Relaxed structures from a DFT study of interstitial H near the interface of HfO2/SiO2 on Si(001)

They can include metastable forms and reference structures, such as a clean host or a free molecule. Learned potentials proposed many of the starting structures, and made any amorphous part.

A periodic cell (H5Hf33O130Si122, charge +1), relaxed in HSE06:
290
Lattice="10.8885 0 0 0 10.8885 0 1.0762 -0.3654 37.9438" pbc="T T T"
O 2.843 2.738 0.176
O 8.303 8.13 0.228
Si 4.023 3.858 0.285
Si 9.453 9.275 0.258
Si 1.584 1.737 0.419
Si 1.993 7.061 0.367
Si 4.088 9.404 0.412
Si 7.189 6.983 0.492
Si 7.5 1.809 0.569
Si 9.164 3.586 0.612
Si 0.23 8.155 1.534
Si 2.814 0.063 1.613
Si 8.474 0.029 1.704
Si 5.662 2.79 1.651
Si 3.017 5.474 1.708
Si 5.616 8.206 1.73
Si 0.086 2.772 1.847
Si 8.292 5.396 1.794
Si 4.256 1.391 2.966
Si 9.769 6.807 2.983
Si 1.511 9.542 2.986
Si 7.017 9.587 3.026
Si 6.908 4.117 3.15
Si 1.545 4.173 3.052
Si 4.326 6.816 3.114
Si 9.767 1.306 3.183
Si 8.384 8.181 4.343
Si 5.612 0.038 4.362
Si 8.331 2.719 4.42
Si 2.909 2.753 4.354
Si 0.196 5.502 4.419
Si 2.893 8.201 4.366
Si 0.239 -0.041 4.477
Si 5.624 5.481 4.519
Si 9.713 4.107 5.749
Si 4.264 9.558 5.737
Si 1.585 1.39 5.763
Si 6.958 1.376 5.755
Si 4.226 4.096 5.779
Si 1.547 6.858 5.758
Si 7.037 6.858 5.777
Si 9.71 9.511 5.77
Si 2.929 0.035 7.127
Si 8.338 0.012 7.082
Si 5.611 2.742 7.106
Si 11.081 2.746 7.103
Si 2.883 5.484 7.108
Si 8.371 5.471 7.126
Si 5.636 8.207 7.108
Si 11.068 8.17 7.131
Si 9.69 1.38 8.437
Si 6.971 4.107 8.448
Si 4.284 1.398 8.492
Si 1.535 4.131 8.467
Si 4.266 6.825 8.457
Si 9.721 6.819 8.505
Si 1.542 9.546 8.456
Si 7.001 9.565 8.47
Si 5.666 0.044 9.83
Si 11.034 -0.001 9.782
Si 8.326 2.745 9.795
Si 2.926 2.8 9.809
Si 5.615 5.453 9.816
Si 2.91 8.191 9.812
Si 8.34 8.191 9.834
Si 11.069 5.457 9.859
Si 1.528 1.395 11.038
Si 4.304 9.56 11.143
Si 6.982 1.425 11.217
Si 4.281 4.131 11.241
Si 9.66 4.093 11.168
Si 1.55 6.841 11.189
Si 6.971 6.812 11.165
Si 9.681 9.555 11.208
Si 2.927 0.099 12.365
Si 11.032 2.661 12.409
Si 8.293 5.454 12.54
Si 5.598 8.132 12.541
Si 11.088 8.219 12.543
Si 8.336 0.057 12.583
Si 5.641 2.765 12.63
Si 2.924 5.532 12.578
Si 1.507 4.041 13.685
Si 1.644 9.629 13.73
Si 9.765 1.339 13.922
Si 4.22 1.352 13.879
Si 9.748 6.782 13.851
Si 6.781 9.687 13.852
Si 6.986 4.131 14.021
Si 4.211 6.92 14.035
Si 10.924 5.168 15.05
H 7.848 9.094 14.982
Si 2.586 2.531 15.06
Si 0.535 0.185 15.166
Si 8.695 2.97 15.185
Si 3.247 8.783 15.198
Si 5.011 10.451 15.197
Si 5.822 5.783 15.294
Si 8.391 7.642 15.55
O 1.528 1.405 15.591
O 9.795 4.111 15.639
O 6.99 6.889 15.662
H 0.793 5.823 16.135
O 3.053 3.325 16.39
O 8.18 2.181 16.511
H 5.463 -0.038 16.557
O 11.196 10.233 16.558
O 5.165 5.438 16.732
O 2.492 8.668 16.669
O 8.961 7.97 17.012
Si 1.3 9.375 17.544
O 6.515 3.564 17.872
Si 7.882 2.707 18.02
Si 2.622 3.37 17.955
O 10.116 5.88 18.041
O 1.102 3.959 18.084
Si 5.353 4.654 18.132
O 11.269 8.244 18.239
Si 9.869 7.452 18.285
O 9.259 3.451 18.48
O 2.714 1.889 18.558
O 3.864 4.203 18.604
Si 10.546 4.447 18.691
O 1.984 10.282 18.681
O 7.456 1.502 18.974
O 5.975 5.568 19.305
Si 2.097 0.772 19.539
O 9.063 7.72 19.671
O 0.599 1.288 19.904
O 6.701 10.064 19.985
Si 7.56 0.539 20.265
O 10.749 4.681 20.254
O 9.162 0.274 20.419
Si 6.405 5.193 20.83
O 2.967 0.591 20.872
Si 10.416 1.038 21.067
O 7.844 4.531 21.088
Si 9.221 7.985 21.273
Hf 6.014 8.804 21.33
O 5.291 4.174 21.447
O 6.407 6.667 21.517
O 10.38 8.954 21.626
O 7.109 1.192 21.657
O 3.258 5.766 21.681
O 10.044 2.411 21.913
Hf 9.721 4.455 21.871
O 4.167 8.229 21.857
O 9.338 6.572 22.104
O 7.875 8.563 22.069
O 2.873 3.151 22.181
Si 3.899 4.379 22.212
O 1.574 7.716 22.158
O 11.065 0.282 22.343
Si 3.035 7.201 22.378
O 5.423 10.269 22.596
Hf 3.161 1.047 22.797
Hf 0.723 9.243 23.149
O 11.291 4.808 23.169
O 2.617 9.966 23.289
Hf 7.59 6.646 23.36
Hf 6.599 0.852 23.551
O 4.913 1.946 23.589
O 1.603 1.826 23.732
O 6.483 5.019 23.837
O 3.852 4.612 23.863
Hf 10.454 1.546 23.971
O 8.422 1.992 24.02
O 8.868 4.868 23.964
O 3.369 7.229 24.049
O 5.892 7.623 24.053
Hf 1.858 3.836 24.198
Hf 4.455 9.21 24.155
O 11.48 7.833 24.672
O 10.657 10.614 24.745
Hf 10.439 6.04 24.752
O 8.746 7.449 24.804
O 6.234 10.163 24.912
Hf 7.508 3.614 25.036
Hf 5.053 5.927 25.004
O 3.726 0.338 25.076
O 11.02 3.068 25.273
O 6.589 1.684 25.546
O 1.391 5.491 25.472
Hf 4.551 2.197 25.728
O 2.728 3.012 25.908
O 5.594 4.015 25.941
Hf 2.169 7.323 26.029
O 3.721 8.783 26.044
O 6.711 6.274 26.336
O 3.767 6.035 26.52
O 8.62 9.774 26.536
O 9.802 6.001 26.624
Hf 6.839 -0.24 26.778
Hf 8.313 7.588 26.805
Hf 10.538 10.434 26.806
O 1.467 0.779 26.868
O 7.995 3.761 26.927
O 1.292 9.126 26.886
Hf 3.028 10.478 26.93
O 9.938 1.462 27.055
Hf 0.946 2.716 27.18
O 4.701 0.903 27.361
O 6.519 8.825 27.577
Hf 6.521 4.927 27.913
O 9.985 7.939 28.036
O 1.955 6.907 28.08
O 7.27 1.145 28.201
O 10.395 3.918 28.217
O 2.251 3.789 28.334
Hf 8.882 2.502 28.397
O 4.918 3.686 28.476
Hf 3.389 5.471 28.507
O 8.035 6.182 28.558
Hf 9.967 5.861 28.764
O 5.227 6.402 28.858
O 2.78 9.725 28.887
O 10.631 10.333 28.88
Hf 0.843 8.515 28.989
Hf 5.603 1.888 29.217
O 0.928 1.872 29.368
O 7.305 3.472 29.422
Hf 5.775 8.341 29.406
O 5.411 10.491 29.659
O 3.737 1.516 29.912
O 11.077 6.94 30.124
Hf 2.359 2.975 30.218
O 9.275 1.877 30.284
O 2.902 5.11 30.388
O 7.385 8.221 30.39
Hf 3.617 10.375 30.537
Hf 10.898 0.489 30.596
O 9.548 4.654 30.769
O 4.421 8.491 30.91
O 0.91 9.364 30.894
O 5.86 2.497 31.257
Hf 7.934 3.246 31.413
O 1.948 0.855 31.615
O 1.069 3.693 31.677
Si 10.59 4.502 31.982
Si 7.721 8.412 31.955
O 3.515 3.392 32.074
O 7.077 4.925 32.101
Hf 11.167 7.868 32.148
O 9.179 7.848 32.21
O 9.886 0.099 32.29
O 2.407 7.22 32.27
O 7.473 9.955 32.338
Si 4.832 2.6 32.522
Hf 2.525 5.195 32.468
O 7.824 1.713 32.648
O 11.25 5.818 32.628
O 3.216 9.847 32.71
O 6.515 7.593 32.77
Si 8.418 0.252 32.938
O 4.252 1.124 32.894
Si 2.744 0.479 33.004
O 4.736 5.959 32.961
Hf 4.065 7.961 32.97
O 9.782 3.599 33.096
Si 6.384 5.945 33.106
O 5.429 3.31 33.861
O 11.191 8.716 33.942
O 1.92 0.786 34.322
O 2.44 5.218 34.431
O 7.189 5.844 34.521
O 8.268 0.073 34.562
Si 9.988 3.441 34.751
O 3.423 7.631 34.83
O 11.51 2.886 35.105
O 8.798 2.509 35.278
O 9.63 4.909 35.312
O 9.264 7.46 35.264
O 3.485 2.526 35.354
Si 5.108 2.789 35.383
Si 2.448 6.471 35.444
Si 10.755 8.139 35.37
O 6.202 1.574 35.531
Si 1.953 1.952 35.455
Si 8.484 6.061 35.484
Si 7.813 1.248 35.566
O 11.834 7 35.751
O 5.427 3.792 36.633
O 10.792 9.223 36.614
O 1.86 1.259 36.918
O 2.869 5.902 36.911
O 7.855 6.005 36.983
O 8.142 0.796 37.074
H 5.81 9.612 37.148
H 10.726 3.647 37.23
O 4.074 7.911 37.9

A periodic cell (H5Hf33O130Si122, net moment 1 μB), relaxed in HSE06:
290
Lattice="10.8885 0 0 0 10.8885 0 1.0762 -0.3654 37.9438" pbc="T T T"
O 2.81 2.756 0.155
O 8.267 8.149 0.2
Si 3.994 3.871 0.283
Si 9.422 9.288 0.252
Si 1.557 1.751 0.419
Si 1.96 7.073 0.369
Si 4.045 9.418 0.397
Si 7.159 6.998 0.483
Si 7.47 1.823 0.57
Si 9.129 3.602 0.603
Si 0.194 8.168 1.529
Si 2.781 0.077 1.607
Si 5.628 2.803 1.646
Si 8.443 0.043 1.697
Si 2.987 5.489 1.704
Si 5.577 8.222 1.709
Si 0.052 2.789 1.834
Si 8.259 5.413 1.786
Si 4.217 1.408 2.959
Si 1.505 4.192 3.04
Si 9.729 6.826 2.977
Si 1.472 9.561 2.979
Si 6.971 9.606 3.006
Si 6.871 4.138 3.141
Si 4.291 6.838 3.104
Si 9.731 1.326 3.173
Si 5.572 0.055 4.35
Si 2.866 2.772 4.341
Si 8.333 8.203 4.323
Si 8.293 2.738 4.411
Si 0.157 5.52 4.408
Si 2.855 8.221 4.356
Si 0.198 -0.021 4.469
Si 5.587 5.503 4.509
Si 6.915 1.397 5.741
Si 9.672 4.129 5.739
Si 1.503 6.881 5.744
Si 9.652 9.536 5.747
Si 4.221 9.581 5.726
Si 1.542 1.414 5.752
Si 4.181 4.117 5.761
Si 6.994 6.886 5.765
Si 8.291 0.038 7.072
Si 2.884 0.058 7.113
Si 5.564 2.763 7.086
Si 11.038 2.77 7.095
Si 2.84 5.505 7.091
Si 8.327 5.499 7.11
Si 5.592 8.234 7.099
Si 11.002 8.192 7.099
Si 9.638 1.413 8.428
Si 6.921 4.137 8.42
Si 4.215 6.85 8.439
Si 1.462 9.576 8.411
Si 4.24 1.423 8.478
Si 1.494 4.158 8.457
Si 9.674 6.844 8.495
Si 6.954 9.595 8.463
Si 2.818 8.216 9.75
Si 10.979 0.025 9.765
Si 5.617 0.078 9.823
Si 2.884 2.826 9.799
Si 8.272 2.79 9.777
Si 5.57 5.477 9.793
Si 8.293 8.217 9.824
Si 11.027 5.484 9.851
Si 1.476 1.422 11.021
Si 6.915 6.834 11.145
Si 4.202 9.571 11.058
Si 6.946 1.468 11.204
Si 9.61 4.132 11.16
Si 4.244 4.159 11.229
Si 1.502 6.873 11.18
Si 9.635 9.584 11.198
Si 2.882 0.121 12.331
Si 10.977 2.682 12.397
Si 5.48 8.169 12.429
Si 8.277 5.521 12.54
Si 11.029 8.234 12.541
Si 8.261 0.068 12.555
Si 5.611 2.813 12.632
Si 2.883 5.557 12.566
Si 1.45 4.078 13.672
Si 1.599 9.656 13.704
Si 6.671 9.67 13.696
Si 4.179 1.372 13.846
Si 9.709 1.342 13.901
Si 9.663 6.875 13.906
Si 6.974 4.201 14.018
Si 4.186 6.95 14.005
Si 2.548 2.549 15.022
Si 10.868 5.227 15.025
Si 3.225 8.817 15.149
Si 5.002 10.46 15.113
Si 0.498 0.207 15.156
Si 8.677 3.002 15.163
Si 5.873 5.917 15.279
H 8.214 9.342 15.461
O 1.48 1.442 15.583
O 9.774 4.138 15.633
O 6.948 7.107 15.603
Si 8.383 7.876 15.633
H 0.765 5.839 16.119
O 3.093 3.302 16.356
H 5.462 -0.056 16.481
O 8.2 2.198 16.504
O 2.482 8.688 16.636
O 11.185 10.252 16.559
O 5.275 5.491 16.735
O 8.942 7.754 17.15
Si 1.297 9.38 17.521
Si 2.715 3.331 17.926
O 6.608 3.594 17.927
Si 7.951 2.698 18.022
O 1.195 3.885 18.118
Si 5.432 4.681 18.113
O 10.287 5.822 18.153
Si 9.94 7.375 18.341
O 11.291 8.251 18.253
O 9.348 3.395 18.504
O 2.824 1.856 18.552
O 3.949 4.186 18.562
Si 10.651 4.364 18.734
O 1.99 10.276 18.673
O 7.521 1.486 18.979
O 6.001 5.587 19.329
Si 2.157 0.76 19.517
O 9.157 7.634 19.754
O 0.674 1.318 19.915
O 6.787 10.037 19.999
Si 7.634 0.522 20.262
O 10.835 4.554 20.313
O 9.239 0.263 20.43
Si 6.435 5.174 20.836
O 3.02 0.563 20.861
Si 10.495 1.028 21.07
O 7.882 4.525 21.107
Si 9.271 7.94 21.334
Hf 6.07 8.77 21.316
O 5.325 4.148 21.456
O 6.431 6.633 21.555
O 7.173 1.167 21.66
O 3.292 5.746 21.693
O 10.383 8.955 21.714
Hf 9.755 4.419 21.887
O 4.221 8.206 21.897
O 10.081 2.372 21.951
O 7.904 8.507 22.101
O 2.898 3.132 22.177
Si 3.929 4.354 22.213
O 9.404 6.537 22.185
O 1.617 7.711 22.16
O 11.173 0.276 22.337
Si 3.073 7.181 22.389
O 5.499 10.222 22.594
Hf 3.179 1.032 22.776
O 11.318 4.781 23.194
Hf 0.776 9.233 23.172
O 2.677 9.95 23.296
Hf 7.612 6.604 23.384
Hf 6.637 0.825 23.542
O 4.939 1.902 23.578
O 1.647 1.815 23.759
O 3.882 4.575 23.87
O 6.506 4.976 23.86
Hf 10.495 1.527 23.971
O 8.458 1.96 24.043
O 8.892 4.832 24.003
O 3.395 7.195 24.062
O 5.922 7.581 24.094
Hf 1.889 3.82 24.216
Hf 4.502 9.178 24.151
O 11.515 7.815 24.684
O 10.691 10.593 24.747
Hf 10.463 6.025 24.754
O 8.766 7.427 24.825
O 6.264 10.14 24.917
Hf 5.075 5.891 25.021
O 3.755 0.318 25.101
Hf 7.537 3.581 25.055
O 11.047 3.039 25.287
O 6.609 1.658 25.548
O 1.411 5.471 25.488
Hf 4.57 2.167 25.721
O 2.755 2.997 25.929
O 5.618 3.986 25.968
Hf 2.197 7.303 26.039
O 3.745 8.762 26.046
O 6.732 6.25 26.356
O 3.789 6.009 26.535
O 8.645 9.755 26.543
O 9.827 5.984 26.634
Hf 6.868 -0.254 26.779
Hf 8.334 7.566 26.816
Hf 10.563 10.415 26.811
O 1.49 0.758 26.878
O 8.017 3.74 26.947
O 1.316 9.108 26.895
Hf 3.055 10.459 26.933
O 9.957 1.44 27.067
Hf 0.968 2.694 27.189
O 4.721 0.898 27.375
O 6.533 8.817 27.584
Hf 6.54 4.907 27.928
O 10.007 7.923 28.044
O 1.98 6.892 28.091
O 7.288 1.127 28.21
O 10.416 3.897 28.226
O 2.265 3.774 28.347
Hf 8.904 2.482 28.407
O 4.931 3.684 28.506
Hf 3.413 5.451 28.521
O 8.058 6.161 28.57
Hf 9.99 5.841 28.768
O 5.246 6.393 28.872
O 2.802 9.707 28.896
O 10.65 10.316 28.886
Hf 0.864 8.497 28.996
Hf 5.615 1.872 29.223
O 0.94 1.852 29.375
O 7.321 3.448 29.432
Hf 5.782 8.333 29.409
O 5.425 10.486 29.676
O 3.747 1.504 29.918
O 11.096 6.923 30.13
Hf 2.368 2.96 30.226
O 9.292 1.861 30.296
O 2.909 5.098 30.399
O 7.394 8.213 30.387
Hf 3.628 10.367 30.546
Hf 10.909 0.471 30.603
O 9.556 4.643 30.765
O 4.43 8.482 30.918
O 0.921 9.349 30.901
O 5.865 2.486 31.263
Hf 7.942 3.232 31.42
O 1.956 0.842 31.618
O 1.071 3.678 31.682
Si 10.593 4.49 31.982
Si 7.727 8.395 31.953
O 3.515 3.377 32.08
O 7.076 4.913 32.093
O 9.183 7.826 32.204
Hf 11.173 7.853 32.151
O 9.891 0.082 32.295
O 2.409 7.207 32.272
O 7.481 9.936 32.343
Si 4.836 2.588 32.525
Hf 2.527 5.181 32.475
O 7.826 1.693 32.644
O 11.253 5.804 32.632
O 3.22 9.835 32.717
O 6.517 7.577 32.762
Si 8.423 0.235 32.943
O 4.257 1.11 32.896
Si 2.748 0.467 33.01
O 4.735 5.945 32.958
Hf 4.067 7.949 32.974
O 9.771 3.591 33.088
Si 6.383 5.93 33.1
O 5.428 3.307 33.861
O 11.183 8.716 33.936
O 1.915 0.777 34.319
O 2.439 5.211 34.434
O 7.185 5.831 34.513
O 8.262 0.065 34.566
Si 9.977 3.436 34.748
O 3.42 7.622 34.828
O 11.499 2.88 35.088
O 9.255 7.456 35.247
O 3.474 2.522 35.338
O 8.781 2.506 35.264
O 9.622 4.906 35.3
Si 1.942 1.948 35.45
Si 5.096 2.787 35.384
Si 2.438 6.466 35.447
Si 10.744 8.141 35.365
O 6.187 1.568 35.523
Si 8.476 6.058 35.48
Si 7.799 1.245 35.564
O 11.823 6.999 35.734
O 5.411 3.795 36.625
O 10.776 9.226 36.602
O 1.841 1.26 36.91
O 2.847 5.901 36.914
O 7.84 6.008 36.971
O 8.124 0.801 37.071
H 5.759 9.626 37.126
H 10.682 3.652 37.214
O 4.027 7.929 37.88

A periodic cell (H5Hf33O130Si122, charge -1), relaxed in HSE06:
290
Lattice="10.8885 0 0 0 10.8885 0 1.0762 -0.3654 37.9438" pbc="T T T"
O 2.832 2.725 0.147
O 8.293 8.115 0.197
Si 4.011 3.845 0.295
Si 9.441 9.263 0.265
Si 1.576 1.725 0.427
Si 1.981 7.051 0.377
Si 4.073 9.389 0.419
Si 7.178 6.974 0.497
Si 7.485 1.795 0.582
Si 9.148 3.57 0.618
Si 0.216 8.143 1.542
Si 2.801 0.049 1.619
Si 8.459 0.013 1.712
Si 5.646 2.776 1.659
Si 3.003 5.461 1.715
Si 5.603 8.194 1.734
Si 0.075 2.76 1.849
Si 8.279 5.385 1.796
Si 4.24 1.377 2.975
Si 9.754 6.793 2.99
Si 1.497 9.53 2.995
Si 7 9.572 3.035
Si 1.53 4.16 3.06
Si 4.314 6.804 3.121
Si 9.754 1.293 3.187
Si 6.895 4.106 3.155
Si 5.596 0.025 4.372
Si 2.893 2.74 4.363
Si 8.318 2.706 4.428
Si 0.181 5.488 4.428
Si 2.88 8.189 4.375
Si 8.367 8.165 4.35
Si 5.612 5.469 4.527
Si 0.222 10.835 4.487
Si 4.249 9.546 5.749
Si 1.57 1.376 5.773
Si 6.943 1.365 5.765
Si 4.212 4.083 5.784
Si 9.699 4.093 5.76
Si 1.53 6.847 5.766
Si 7.025 6.843 5.79
Si 9.688 9.497 5.776
Si 2.913 0.022 7.141
Si 8.318 -0.004 7.093
Si 5.595 2.732 7.115
Si 11.065 2.73 7.115
Si 2.87 5.471 7.112
Si 8.358 5.454 7.144
Si 5.626 8.197 7.119
Si 11.044 8.159 7.136
Si 9.672 1.361 8.447
Si 4.272 1.387 8.505
Si 1.524 4.118 8.473
Si 6.956 4.088 8.465
Si 4.253 6.813 8.46
Si 9.705 6.811 8.522
Si 1.512 9.536 8.46
Si 6.982 9.555 8.491
Si 11.005 -0.02 9.8
Si 8.302 2.712 9.811
Si 2.913 2.789 9.823
Si 5.605 5.45 9.825
Si 2.89 8.184 9.799
Si 5.644 0.038 9.853
Si 11.065 5.445 9.866
Si 8.323 8.182 9.857
Si 1.505 1.383 11.046
Si 4.268 9.539 11.138
Si 4.279 4.119 11.25
Si 9.64 4.081 11.155
Si 1.554 6.834 11.189
Si 6.932 6.819 11.188
Si 9.66 9.546 11.245
Si 6.988 1.381 11.26
Si 2.897 0.079 12.374
Si 11.004 2.654 12.409
Si 8.308 5.465 12.52
Si 5.585 8.197 12.549
Si 11.061 8.165 12.545
Si 5.644 2.759 12.64
Si 2.938 5.534 12.587
Si 8.259 -0.037 12.66
Si 1.48 4.062 13.663
Si 1.597 9.604 13.735
Si 4.225 1.323 13.872
Si 9.729 1.311 13.904
Si 9.652 6.836 13.877
Si 6.991 4.17 14.004
Si 4.241 6.931 14.035
Si 6.909 9.444 14.042
Si 2.576 2.529 15.002
Si 10.875 5.214 15
Si 8.697 2.987 15.143
Si 5.052 10.405 15.144
Si 0.496 0.184 15.165
Si 3.241 8.789 15.179
Si 5.954 5.907 15.295
H 9.356 9.301 15.253
Si 8.39 8.099 15.426
O 1.509 1.42 15.536
O 9.814 4.096 15.628
O 7.123 6.941 15.664
H 0.779 5.827 16.091
O 3.054 3.318 16.348
H 5.35 -0.055 16.542
O 8.17 2.219 16.492
O 11.245 10.34 16.632
O 5.24 5.472 16.71
O 2.484 8.673 16.669
O 8.827 7.986 17.074
Si 1.299 9.382 17.541
Si 2.638 3.379 17.901
O 6.529 3.572 17.945
Si 7.906 2.728 17.995
O 1.124 3.972 18.082
Si 5.371 4.684 18.093
O 10.132 5.912 18.052
Si 9.808 7.494 18.219
O 11.232 8.277 18.234
O 2.727 1.901 18.537
O 9.279 3.465 18.488
O 3.878 4.218 18.558
Si 10.562 4.479 18.648
O 2.01 10.249 18.723
O 7.521 1.508 18.966
O 5.949 5.59 19.314
Si 2.116 0.774 19.497
O 9.081 7.708 19.698
O 0.62 1.299 19.892
O 6.729 10.079 19.99
Si 7.589 0.557 20.249
O 10.762 4.678 20.238
O 9.181 0.268 20.465
Si 6.392 5.189 20.813
O 2.984 0.626 20.853
Si 10.451 1.044 21.054
O 7.839 4.551 21.113
Si 9.23 7.973 21.272
Hf 6.036 8.79 21.282
O 5.29 4.163 21.454
O 6.381 6.652 21.536
O 7.114 1.215 21.642
O 3.267 5.777 21.687
O 10.345 8.969 21.701
Hf 9.736 4.463 21.825
O 10.065 2.41 21.92
O 4.19 8.241 21.918
O 9.363 6.569 22.136
O 7.863 8.53 22.069
O 2.854 3.172 22.184
Si 3.899 4.384 22.206
O 1.586 7.735 22.157
O 11.13 0.302 22.331
Si 3.041 7.207 22.386
O 5.475 10.242 22.579
Hf 3.142 1.059 22.76
O 11.288 4.809 23.169
Hf 0.736 9.259 23.152
Hf 7.586 6.622 23.342
O 2.641 9.982 23.288
Hf 6.602 0.853 23.518
O 4.902 1.927 23.569
O 1.613 1.84 23.75
Hf 10.462 1.56 23.947
O 3.856 4.606 23.864
O 6.478 4.999 23.853
O 8.428 1.986 24.022
O 8.864 4.862 23.981
O 3.361 7.217 24.06
O 5.896 7.598 24.085
Hf 4.477 9.196 24.126
Hf 1.859 3.846 24.193
Hf 10.433 6.049 24.729
O 11.481 7.844 24.674
O 10.661 10.628 24.738
O 8.732 7.444 24.801
O 6.237 10.162 24.902
Hf 7.516 3.608 25.035
Hf 5.053 5.918 25.012
O 3.729 0.341 25.099
O 11.017 3.067 25.274
O 6.583 1.682 25.532
O 1.381 5.497 25.469
Hf 4.545 2.19 25.708
O 2.728 3.021 25.913
O 5.597 4.01 25.964
Hf 2.169 7.326 26.021
O 3.72 8.782 26.032
O 6.706 6.275 26.355
O 3.761 6.03 26.526
O 8.626 9.773 26.529
O 9.8 6.007 26.615
Hf 6.847 -0.233 26.756
Hf 8.312 7.583 26.792
Hf 10.544 10.438 26.794
O 1.471 0.779 26.873
O 7.996 3.758 26.933
O 1.294 9.13 26.886
Hf 3.038 10.478 26.921
O 9.941 1.461 27.061
Hf 0.948 2.717 27.168
O 4.702 0.92 27.367
O 6.512 8.843 27.575
Hf 6.519 4.922 27.915
O 9.985 7.94 28.033
O 1.952 6.909 28.08
O 7.269 1.146 28.194
O 10.396 3.918 28.214
O 2.244 3.794 28.335
Hf 8.883 2.503 28.394
O 4.911 3.7 28.502
Hf 3.389 5.474 28.508
O 8.038 6.174 28.562
Hf 9.97 5.863 28.75
O 5.224 6.412 28.862
O 2.786 9.72 28.889
O 10.632 10.334 28.876
Hf 0.842 8.516 28.985
Hf 5.598 1.886 29.212
O 0.925 1.873 29.373
O 7.302 3.464 29.425
Hf 5.768 8.35 29.398
O 5.409 10.502 29.671
O 3.731 1.517 29.911
O 11.074 6.94 30.12
Hf 2.357 2.979 30.213
O 9.273 1.873 30.283
O 2.893 5.114 30.39
O 7.378 8.224 30.382
Hf 3.612 10.379 30.539
Hf 10.895 0.488 30.592
O 9.545 4.647 30.768
O 4.421 8.496 30.912
O 0.906 9.361 30.893
O 5.855 2.495 31.258
Hf 7.93 3.242 31.411
O 1.943 0.849 31.615
O 1.065 3.688 31.677
Si 7.716 8.408 31.947
Si 10.585 4.496 31.982
O 3.511 3.391 32.071
O 7.071 4.923 32.094
Hf 11.163 7.865 32.146
O 9.174 7.843 32.196
O 9.882 0.095 32.286
O 2.402 7.218 32.266
O 7.471 9.95 32.335
Si 4.827 2.598 32.523
Hf 2.519 5.191 32.469
O 7.819 1.705 32.639
O 11.245 5.814 32.624
O 3.21 9.843 32.713
O 6.513 7.589 32.763
Si 8.415 0.248 32.938
O 4.245 1.119 32.886
Si 2.737 0.475 33.005
O 4.733 5.957 32.955
Hf 4.059 7.958 32.971
O 9.776 3.594 33.094
Si 6.38 5.941 33.103
O 5.423 3.306 33.862
O 11.175 8.715 33.936
O 1.91 0.78 34.319
O 2.441 5.215 34.426
O 7.184 5.838 34.515
O 8.261 0.069 34.558
Si 9.981 3.435 34.755
O 3.417 7.626 34.823
O 11.504 2.88 35.095
O 9.253 7.454 35.248
O 3.476 2.519 35.337
O 8.786 2.502 35.265
O 9.621 4.905 35.304
Si 5.1 2.783 35.389
Si 2.441 6.465 35.447
Si 10.743 8.137 35.37
O 6.193 1.564 35.518
Si 1.946 1.944 35.46
Si 8.475 6.057 35.489
Si 7.804 1.241 35.571
O 11.823 6.99 35.725
O 5.419 3.784 36.632
O 10.786 9.213 36.611
O 1.853 1.247 36.913
O 2.854 5.897 36.91
O 7.841 5.999 36.978
O 8.135 0.79 37.071
H 5.79 9.596 37.148
H 10.693 3.615 37.223
O 4.061 7.896 37.889
